Relaxed structures: Cmcm BaPd(010) on Cmcm BaPdS2(110)

7 cells of BaPd(010) on 4 of BaPdS2(110), with [10-1] along [1-10]; the film is strained by +4.8% and −4.7% in the plane and −0.6% along its normal. The learned potential PET-MAD placed the film on the substrate, for up to three pairs of terminations. DFT then relaxed up to 6 Å on each side of the interface, with the rest of the substrate held and the rest of the film rigid, and the same atoms of each slab alone.

The interface (60 Ba, 60 Pd and 64 S atoms), relaxed in r2SCAN+rVV10:
184
Lattice="0 6.3187 0 -22.4191 0 0 0 0 46.08" pbc="T T F"
S -18.215 4.353 7
S -12.611 4.353 7
S -7.006 4.353 7
S -1.401 4.353 7
Ba -18.213 1.13 7.21
Ba -12.608 1.13 7.21
Ba -7.003 1.13 7.21
Ba -1.399 1.13 7.21
S -21.015 6.271 8.031
S -15.41 6.271 8.031
S -9.805 6.271 8.031
S -4.2 6.271 8.031
Pd -22.408 4.503 8.876
Pd -19.621 4.508 8.88
Pd -16.803 4.503 8.876
Pd -14.016 4.508 8.88
Pd -11.199 4.503 8.876
Pd -8.411 4.508 8.88
Pd -5.594 4.503 8.876
Pd -2.806 4.508 8.88
S -18.213 2.796 9.748
S -12.608 2.796 9.748
S -7.004 2.796 9.748
S -1.399 2.796 9.748
S -21.017 4.587 10.828
S -15.412 4.587 10.828
S -9.807 4.587 10.828
S -4.202 4.587 10.828
Ba -21.015 1.384 10.932
Ba -15.41 1.384 10.932
Ba -9.806 1.384 10.932
Ba -4.201 1.384 10.932
Ba -18.215 4.122 12.636
Ba -12.611 4.122 12.636
Ba -7.006 4.122 12.636
Ba -1.401 4.122 12.636
S -18.215 0.945 12.727
S -12.611 0.945 12.727
S -7.006 0.945 12.727
S -1.401 0.945 12.727
S -21.018 2.681 13.829
S -15.413 2.681 13.829
S -9.808 2.681 13.829
S -4.204 2.681 13.829
Pd -19.617 0.95 14.636
Pd -16.814 0.95 14.636
Pd -14.012 0.95 14.636
Pd -11.21 0.95 14.636
Pd -8.407 0.95 14.636
Pd -5.605 0.95 14.636
Pd -2.802 0.95 14.636
Pd 0 0.95 14.636
S -18.215 5.538 15.443
S -12.611 5.538 15.443
S -7.006 5.538 15.443
S -1.401 5.538 15.443
S -21.018 0.955 16.545
S -15.413 0.955 16.545
S -9.808 0.955 16.545
S -4.204 0.955 16.545
Ba -21.018 4.097 16.635
Ba -15.413 4.097 16.635
Ba -9.808 4.097 16.635
Ba -4.204 4.097 16.635
Ba -18.215 0.487 18.357
Ba -12.611 0.487 18.357
Ba -7.006 0.487 18.357
Ba -1.401 0.487 18.357
S -18.215 3.629 18.447
S -12.611 3.629 18.447
S -7.006 3.629 18.447
S -1.401 3.629 18.447
S -21.018 5.365 19.55
S -15.413 5.365 19.55
S -9.808 5.365 19.55
S -4.204 5.365 19.55
Pd -19.617 3.634 20.356
Pd -16.814 3.634 20.356
Pd -14.012 3.634 20.356
Pd -11.21 3.634 20.356
Pd -8.407 3.634 20.356
Pd -5.605 3.634 20.356
Pd -2.802 3.634 20.356
Pd 0 3.634 20.356
S -18.215 1.904 21.163
S -12.611 1.904 21.163
S -7.006 1.904 21.163
S -1.401 1.904 21.163
S -21.018 3.639 22.265
S -15.413 3.639 22.265
S -9.808 3.639 22.265
S -4.204 3.639 22.265
Ba -21.018 0.463 22.356
Ba -15.413 0.463 22.356
Ba -9.808 0.463 22.356
Ba -4.204 0.463 22.356
Ba -18.281 2.946 23.915
Ba -6.951 3.287 24.014
Ba -1.451 3.345 24.017
Ba -12.783 2.854 24.128
S -1.462 0.195 24.359
S -18.503 5.984 24.6
S -12.988 5.937 24.936
S -7.15 0.145 24.963
S -21.138 2.254 25.074
S -9.983 2.273 25.28
S -15.644 1.872 25.415
S -4.239 3.105 25.6
Ba -15.738 4.847 26.129
Ba -9.943 5.222 26.123
Ba -4.075 6.177 26.195
Pd -0.158 0.849 26.334
Pd -19.474 1.166 26.422
Pd -7.981 1.859 26.74
Ba -20.513 4.709 26.733
Pd -13.857 1.104 26.915
Pd -11.023 1.486 27.216
Pd -16.867 0.986 27.312
Pd -5.403 2.23 27.418
Pd -2.947 3.561 27.535
S -1.153 5.356 27.494
S -21.108 1.661 28.263
S -8.59 3.528 28.511
S -14.88 2.619 28.649
S -17.915 5.479 28.563
S -12.103 6.261 28.611
S -5.565 0.564 29.063
Ba -8.685 0.398 29.588
Ba -18.218 2.253 29.633
Ba -11.881 3.188 29.574
Ba -2.415 0.784 29.772
Ba -15.034 5.872 29.845
Ba -5.645 3.845 29.916
S -2.58 3.759 29.853
Ba -21.945 4.459 30.026
Pd -21.397 1.415 30.674
Pd -8.81 3.466 30.931
Pd -18.534 5.195 30.859
Pd -11.85 0.1 30.994
Pd -15.045 2.653 31.043
Pd -5.652 0.763 31.403
Pd -2.219 4.568 32.009
Pd -19.962 3.366 32.318
Pd -16.749 0.85 32.416
Pd -13.497 4.499 32.434
Pd -10.352 1.783 32.467
Pd -7.381 5.289 32.531
Pd -0.415 0.057 32.582
Pd -4.03 2.548 32.747
Ba -19.829 0.334 33.205
Ba -16.771 4.019 33.225
Ba -13.547 1.306 33.294
Ba -10.412 4.889 33.274
Ba -7.312 2.212 33.401
Ba -0.596 2.838 33.485
Ba -4.168 5.756 33.602
Ba -16.791 0.792 35.917
Ba -10.386 1.695 35.917
Ba -3.98 2.598 35.917
Ba -19.994 3.5 35.917
Ba -13.588 4.403 35.917
Ba -7.183 5.306 35.917
Ba -0.777 6.208 35.917
Pd -19.994 0.347 36.75
Pd -13.589 1.25 36.75
Pd -7.183 2.152 36.75
Pd -0.778 3.055 36.75
Pd -16.791 3.958 36.75
Pd -10.386 4.86 36.75
Pd -3.981 5.763 36.75
Pd -8.776 0.349 38.232
Pd -2.371 1.252 38.232
Pd -18.385 2.154 38.232
Pd -11.979 3.057 38.232
Pd -5.574 3.96 38.232
Pd -21.587 4.862 38.232
Pd -15.182 5.765 38.232
Ba -5.576 0.8 39.204
Ba -21.59 1.703 39.204
Ba -15.184 2.606 39.204
Ba -8.779 3.508 39.204
Ba -2.374 4.411 39.204
Ba -18.387 5.314 39.204
Ba -11.982 6.217 39.204

The strained slab of Cmcm BaPd(010) alone (28 Ba and 28 Pd atoms), relaxed in r2SCAN+rVV10:
56
Lattice="0 6.3187 0 -22.4191 0 0 0 0 22.4" pbc="T T F"
Ba -8.648 0.211 6.608
Ba -2.243 1.114 6.607
Ba -18.256 2.016 6.607
Ba -11.85 2.919 6.609
Ba -5.445 3.821 6.608
Ba -21.459 4.725 6.607
Ba -15.053 5.627 6.608
Pd -5.449 0.664 7.545
Pd -21.462 1.568 7.544
Pd -15.057 2.47 7.545
Pd -8.651 3.373 7.545
Pd -2.246 4.275 7.544
Pd -18.26 5.178 7.544
Pd -11.853 6.082 7.546
Pd -16.661 0.667 9.044
Pd -10.255 1.57 9.046
Pd -3.85 2.471 9.044
Pd -19.864 3.375 9.045
Pd -13.458 4.278 9.044
Pd -7.052 5.18 9.046
Pd -0.647 6.083 9.044
Ba -19.881 0.229 9.888
Ba -13.476 1.132 9.888
Ba -7.07 2.034 9.889
Ba -0.664 2.937 9.888
Ba -16.679 3.84 9.888
Ba -10.272 4.742 9.889
Ba -3.867 5.645 9.888
Ba -16.785 0.761 12.45
Ba -10.38 1.664 12.45
Ba -3.974 2.567 12.45
Ba -19.988 3.469 12.45
Ba -13.582 4.372 12.45
Ba -7.177 5.275 12.45
Ba -0.772 6.177 12.45
Pd -19.988 0.316 13.283
Pd -13.583 1.219 13.283
Pd -7.177 2.121 13.283
Pd -0.772 3.024 13.283
Pd -16.786 3.927 13.283
Pd -10.38 4.829 13.283
Pd -3.975 5.732 13.283
Pd -8.771 0.318 14.765
Pd -2.365 1.221 14.765
Pd -18.379 2.123 14.765
Pd -11.973 3.026 14.765
Pd -5.568 3.929 14.765
Pd -21.581 4.831 14.765
Pd -15.176 5.734 14.765
Ba -5.571 0.77 15.737
Ba -21.584 1.672 15.737
Ba -15.179 2.575 15.737
Ba -8.773 3.478 15.737
Ba -2.368 4.38 15.737
Ba -18.381 5.283 15.737
Ba -11.976 6.186 15.737
